Relaxed crystal structures

EuGdPd2P2 (P63/mmc), relaxed in r2SCAN:
{"group": "P6_3/mmc", "cell": {"a": 4.163, "c": 15.962}, "sites": [["Eu", "2a", 0, 0, 0], ["Gd", "2b", 0, 0, 0.25], ["Pd", "4f", "1/3", "2/3", 0.1322], ["P", "4f", "1/3", "2/3", 0.6271]]}

Gd2PdAl3 (P63/mmc), relaxed in r2SCAN:
{"group": "P6_3/mmc", "cell": {"a": 5.604, "c": 8.728}, "sites": [["Gd", "4f", "1/3", "2/3", 0.0643], ["Pd", "2a", 0, 0, 0], ["Al", "6h", 0.8349, 0.6698, 0.25]]}

MnPd7P2 (I4/mmm), relaxed in r2SCAN:
{"group": "I4/mmm", "cell": {"a": 3.94, "c": 19.409}, "sites": [["Mn", "2a", 0, 0, 0], ["Pd", "2b", 0, 0, 0.5], ["Pd", "4d", 0, 0.5, 0.25], ["Pd", "8g", 0, 0.5, 0.1035], ["P", "4e", 0, 0, 0.3292]]}

Gd2PdGe2 (C2/m), relaxed in r2SCAN:
{"group": "C2/m", "cell": {"a": 10.657, "b": 4.355, "c": 10.387, "beta": 117.78}, "sites": [["Gd", "4i", 0.0088, 0, 0.3259], ["Gd", "4i", 0.1868, 0, 0.1036], ["Pd", "4i", 0.2717, 0, 0.6465], ["Ge", "4i", 0.3623, 0, 0.4369], ["Ge", "4i", 0.4838, 0, 0.1176]]}

GdZrP (I4/mmm), relaxed in r2SCAN:
{"group": "I4/mmm", "cell": {"a": 4.024, "c": 15.808}, "sites": [["Gd", "4e", 0, 0, 0.1792], ["Zr", "4c", 0, 0.5, 0], ["P", "4e", 0, 0, 0.3743]]}
